Crystal record: HfNi4Hg (F-43m)

This crystal was derived from HfNi4Au (F-43m; itself a constructed crystal) by replacing Au by Hg.

Our DFT code relaxed the cell in r2SCAN, with our DFT code's soft PAW datasets, plane waves to 500 eV, Gaussian smearing of 0.1 eV. A copy was also relaxed with the hybrid HSE06 (our DFT code), PBEsol (our DFT code) and the hybrid HISS+SOC (our DFT code).

Computing times, on virtual CPUs of a shared AMD EPYC server
Method | k-points | One run
r2SCAN (our DFT code) | 10×10×10 | 44 s on 1 CPU
PBEsol (our DFT code) | 10×10×10 | 25 s on 1 CPU
TM (VASP) | 10×10×10 | not given
r2SCAN+rVV10 (our DFT code) | 10×10×10 | 34 s on 1 CPU
HISS+SOC (our DFT code) | 8×8×8 | 2.4 min on 16 CPUs
HSE06 (our DFT code) | 8×8×8 | 50 s on 6 CPUs
One run is the wall time to compute the 6-atom cell from scratch, at fixed geometry with those k-points, plus any analysis of its bands, orbitals and charges, which differs between methods.

The properties listed below are for a state with no moment on Ni. HSE06 tends to make a metal's bands too wide and its moments too large, so a GGA is often nearer to measurement. HISS+SOC tends to make a metal's bands too wide and its moments too large, so a GGA is often nearer to measurement. HISS is a doubly range-separated hybrid on PBE, with exact exchange only at middle range. The density of states is a broadened average over interpolated bands, and can be 20% or more from the value at the Fermi level itself.

The crystal is cubic (F-43m). Its primitive cell in fractional coordinates:
a, b, c = 4.818, 4.818, 4.818 Å; α, β, γ = 60°, 60°, 60°
Ni 0.3752 0.8743 0.3752
Ni 0.3752 0.3752 0.8743
Ni 0.3752 0.3752 0.3752
Ni 0.8743 0.3752 0.3752
Hf 0 0 0
Hg 0.75 0.75 0.75

Property | r2SCAN | HSE06 | PBEsol | HISS+SOC
Formation energy (eV/atom) | −0.304 | −0.264 | −0.377 | n/a
Volume per atom (Å³) | 13.18 | 13.21 | 13.02 | 13.03
Bulk modulus (GPa) | 193 | 185 | 197 | n/a
Density of states at E_F (states/eV per atom) | 0.67 | 0.50 | 0.69 | 0.42
Shear modulus (GPa) | 83 | 74 | 85 | n/a
Debye temperature from elasticity (K) | 358 | 338 | 362 | n/a
Highest phonon at Γ (cm⁻¹) | n/a | 355 | 364 | n/a

It has no band gap in r2SCAN, and the states at the Fermi level are mainly Ni d. It has none in HISS+SOC or HSE06 either. The machine-learned potential SevenNet-l3i5 disagrees on the shear modulus, giving 49 GPa.

At 0 K, PBEsol finds no imaginary vibration at the zone centre.